Relaxed structures: Pnma GeS(001) on Pbcn BiVO4(010)

2 cells of GeS(001) on 3 of BiVO4(010), with [010] along [10-1]; the film is strained by +5.0% and −0.6% in the plane and −1.7% along its normal. The learned potential PET-MAD placed the film on the substrate, for up to three pairs of terminations. DFT then relaxed up to 6 Å on each side of the interface, with the rest of the substrate held and the rest of the film rigid, and the same atoms of each slab alone.

The interface (24 Bi, 40 Ge, 96 O, 40 S and 24 V atoms), relaxed in r2SCAN+rVV10:
224
Lattice="5.0138 5.2567 0 -10.0275 5.2567 0 0 0 60.48" pbc="T T F"
O -3.273 2.43 7.09
O 1.741 2.43 7.09
O -6.762 5.453 7.084
O -1.748 5.453 7.084
O 3.266 5.453 7.084
O -3.273 7.686 7.09
V -7.521 6.568 8.039
V -2.508 6.568 8.039
V 2.506 6.568 8.039
Bi -5.013 3.939 8.059
Bi 0.001 3.939 8.059
Bi -5.013 9.196 8.059
O -1.226 2.207 8.952
O -8.797 5.672 8.957
O -3.784 5.672 8.957
O 1.23 5.672 8.957
O -6.24 7.463 8.952
O -1.226 7.463 8.952
O -3.815 3.08 9.803
O 1.199 3.08 9.803
O -6.212 4.799 9.801
O -1.198 4.799 9.801
O 3.816 4.799 9.801
O -3.815 8.337 9.803
V -7.521 3.944 10.641
V -2.508 3.944 10.641
V 2.506 3.944 10.641
Bi 0 1.316 10.75
Bi -5.014 6.572 10.75
Bi 0 6.572 10.75
O -1.792 2.84 11.674
O -8.235 5.048 11.675
O -3.222 5.048 11.675
O 1.792 5.048 11.675
O -6.806 8.097 11.674
O -1.792 8.097 11.674
O -4.276 2.415 13.03
O 0.737 2.415 13.03
O -5.751 5.47 13.03
O -0.737 5.47 13.03
O 4.276 5.47 13.03
O -4.276 7.671 13.03
Bi -7.521 3.942 13.925
Bi -2.507 3.942 13.925
Bi 2.507 3.943 13.925
V 0 1.314 14.078
V -5.014 6.571 14.078
V 0 6.571 14.078
O -1.279 2.19 14.933
O -8.749 5.695 14.933
O -3.735 5.695 14.933
O 1.279 5.695 14.933
O -6.292 7.447 14.933
O -1.279 7.447 14.933
O -3.735 3.066 15.743
O 1.279 3.066 15.743
O -6.292 4.819 15.743
O -1.279 4.819 15.743
O 3.735 4.819 15.743
O -3.735 8.323 15.743
V -5.014 3.942 16.598
V 0 3.943 16.598
V -5.014 9.199 16.598
Bi -2.507 1.314 16.751
Bi -7.521 6.571 16.751
Bi -2.507 6.571 16.751
O -0.737 2.842 17.646
O -9.29 5.043 17.646
O -4.276 5.043 17.646
O 0.737 5.043 17.646
O -5.751 8.099 17.646
O -0.737 8.099 17.646
O -3.244 2.415 18.993
O 1.77 2.415 18.993
O -6.783 5.47 18.993
O -1.769 5.47 18.993
O 3.244 5.47 18.993
O -3.244 7.671 18.993
Bi -5.014 3.942 19.887
Bi 0 3.943 19.887
Bi -5.014 9.199 19.887
V -2.507 1.314 20.04
V -7.521 6.571 20.04
V -2.507 6.571 20.04
O -1.228 2.19 20.896
O -8.799 5.695 20.896
O -3.786 5.695 20.896
O 1.228 5.695 20.896
O -6.242 7.447 20.896
O -1.228 7.447 20.896
O -3.786 3.066 21.705
O 1.228 3.066 21.705
O -6.242 4.819 21.705
O -1.228 4.819 21.705
O 3.786 4.819 21.705
O -3.786 8.323 21.705
V -7.521 3.942 22.561
V -2.507 3.942 22.561
V 2.507 3.943 22.561
Bi 0 1.314 22.713
Bi -5.014 6.571 22.713
Bi 0 6.571 22.713
O -1.769 2.842 23.608
O -8.258 5.043 23.608
O -3.244 5.043 23.608
O 1.77 5.043 23.608
O -6.783 8.099 23.608
O -1.769 8.099 23.608
O -4.291 7.685 24.95
O -4.303 2.416 24.97
O 0.727 2.436 24.963
O -5.722 5.478 24.97
O -0.713 5.464 24.966
O 4.31 5.483 24.996
Bi -7.504 3.949 25.874
Bi -2.552 3.921 25.886
Bi 2.518 3.95 25.871
V 0.014 1.345 26.017
V -5.003 6.591 25.997
V -0.006 6.561 26.005
O -3.701 5.722 26.837
O 1.304 5.692 26.837
O -6.316 7.446 26.833
O -1.333 7.407 26.837
O -1.317 2.173 26.853
O -8.711 5.716 26.852
O 1.239 3.022 27.641
O -3.742 8.297 27.643
O -3.769 3.062 27.664
O -6.305 4.817 27.686
O -1.295 4.832 27.692
O 3.743 4.824 27.754
V -5.035 3.924 28.609
V -0.03 3.911 28.558
Bi 2.495 6.536 28.611
Bi -7.515 6.568 28.577
Bi -2.517 6.572 28.581
V -4.95 9.207 28.61
O -0.797 2.797 29.542
O -9.079 5.032 29.537
O 0.765 4.997 29.53
O -0.785 8.037 29.545
O -4.287 5.045 29.566
O -5.622 8.079 29.604
Ge 1.261 2.823 31.402
Ge 3.682 5.45 31.44
S -2.819 1.735 32.497
S -0.272 4.308 32.462
S 0.571 0.873 32.7
S 3.129 3.539 32.79
Ge -7.693 4.42 32.952
Ge -5.16 7.08 32.958
Ge -1.335 2.859 34.11
Ge 1.149 5.497 34.107
S -6.557 5.855 34.541
S -3.011 4.55 34.578
S -0.53 7.17 34.577
S -4.026 8.487 34.584
Ge 1.738 2.245 35.281
Ge 4.25 4.88 35.278
Ge -4.496 3.449 36.168
Ge -1.997 6.078 36.185
S -6.789 8.578 36.845
S -2.817 1.833 36.909
S -0.309 4.462 36.913
S -9.288 5.954 36.861
Ge -7.626 4.292 37.458
Ge -5.119 6.921 37.458
Ge -1.359 2.961 38.506
Ge 1.148 5.589 38.506
S -3.059 4.632 39.074
S -6.577 5.805 39.053
S -0.552 7.26 39.074
S -4.07 8.433 39.053
Ge 1.744 2.217 39.614
Ge 4.251 4.845 39.614
Ge -4.524 3.516 40.662
Ge -2.017 6.145 40.662
S -2.816 1.842 41.24
S -0.309 4.47 41.24
S -9.332 5.968 41.211
S -6.825 8.597 41.211
Ge -7.626 4.292 41.793
Ge -5.119 6.921 41.793
Ge -1.359 2.961 42.841
Ge 1.148 5.589 42.841
S -3.059 4.632 43.409
S -6.577 5.805 43.388
S -0.552 7.26 43.409
S -4.07 8.433 43.388
Ge 1.744 2.217 43.949
Ge 4.251 4.845 43.949
Ge -4.524 3.516 44.997
Ge -2.017 6.145 44.997
S -9.332 5.968 45.546
S -6.825 8.597 45.546
S -2.816 1.842 45.575
S -0.309 4.47 45.575
Ge -7.626 4.292 46.129
Ge -5.119 6.921 46.129
Ge -1.359 2.961 47.176
Ge 1.148 5.589 47.176
S -6.577 5.805 47.724
S -4.07 8.433 47.724
S -3.037 4.645 47.77
S -0.53 7.274 47.77
Ge 1.756 2.154 48.447
Ge 4.263 4.782 48.447
Ge -4.55 3.585 49.34
Ge -2.043 6.213 49.34
S -9.288 5.867 50.033
S -6.781 8.495 50.033
S -2.83 1.949 50.07
S -0.323 4.577 50.07
Ge -7.597 4.182 50.529
Ge -5.09 6.81 50.529
Ge -1.398 3.104 51.65
Ge 1.109 5.732 51.65
S -3.121 4.803 52.092
S -6.537 5.646 52.138
S -0.614 7.431 52.092
S -4.03 8.275 52.138
Ge -5.075 4.183 53.374
Ge -2.568 6.811 53.374

The strained slab of Pnma GeS(001) alone (40 Ge and 40 S atoms), relaxed in r2SCAN+rVV10:
80
Lattice="5.0138 5.2567 0 -10.0275 5.2567 0 0 0 35.84" pbc="T T F"
Ge 1.229 2.85 6.899
Ge 3.734 5.48 6.898
S -2.76 1.702 8.084
S -0.251 4.329 8.085
S 0.651 0.871 8.205
S 3.159 3.502 8.206
Ge -7.642 4.42 8.597
Ge -5.136 7.049 8.597
Ge -1.311 2.855 9.706
Ge 1.196 5.483 9.707
S -2.997 4.535 10.187
S -6.542 5.875 10.185
S -0.489 7.164 10.187
S -4.036 8.504 10.185
Ge 1.745 2.27 10.882
Ge 4.251 4.899 10.883
Ge -4.479 3.445 11.782
Ge -1.971 6.073 11.781
S -2.795 1.832 12.516
S -0.287 4.461 12.516
S -9.283 5.97 12.455
S -6.777 8.598 12.455
Ge -7.612 4.302 13.068
Ge -5.105 6.931 13.068
Ge -1.345 2.971 14.116
Ge 1.162 5.599 14.116
S -3.045 4.642 14.684
S -6.563 5.815 14.663
S -0.538 7.27 14.684
S -4.056 8.443 14.663
Ge 1.759 2.227 15.224
Ge 4.265 4.855 15.224
Ge -4.51 3.526 16.272
Ge -2.003 6.155 16.272
S -2.802 1.852 16.85
S -0.295 4.48 16.85
S -9.318 5.978 16.821
S -6.811 8.607 16.821
Ge -7.612 4.302 17.403
Ge -5.105 6.931 17.403
Ge -1.345 2.971 18.451
Ge 1.162 5.599 18.451
S -3.045 4.642 19.019
S -6.563 5.815 18.998
S -0.538 7.27 19.019
S -4.056 8.443 18.998
Ge 1.759 2.227 19.559
Ge 4.265 4.855 19.559
Ge -4.51 3.526 20.607
Ge -2.003 6.155 20.607
S -2.802 1.852 21.185
S -0.295 4.48 21.185
S -9.318 5.978 21.156
S -6.811 8.607 21.156
Ge -7.612 4.302 21.738
Ge -5.105 6.931 21.738
Ge -1.345 2.971 22.786
Ge 1.162 5.599 22.786
S -6.563 5.815 23.334
S -4.056 8.443 23.334
S -3.023 4.655 23.379
S -0.516 7.283 23.379
Ge 1.77 2.164 24.057
Ge 4.277 4.792 24.057
Ge -4.536 3.594 24.95
Ge -2.029 6.223 24.95
S -9.274 5.877 25.643
S -6.767 8.505 25.643
S -2.816 1.959 25.68
S -0.309 4.587 25.68
Ge -7.583 4.192 26.139
Ge -5.076 6.82 26.139
Ge -1.384 3.114 27.26
Ge 1.123 5.742 27.26
S -3.107 4.812 27.702
S -6.523 5.656 27.748
S -0.6 7.441 27.702
S -4.016 8.285 27.748
Ge -5.061 4.193 28.984
Ge -2.554 6.821 28.984
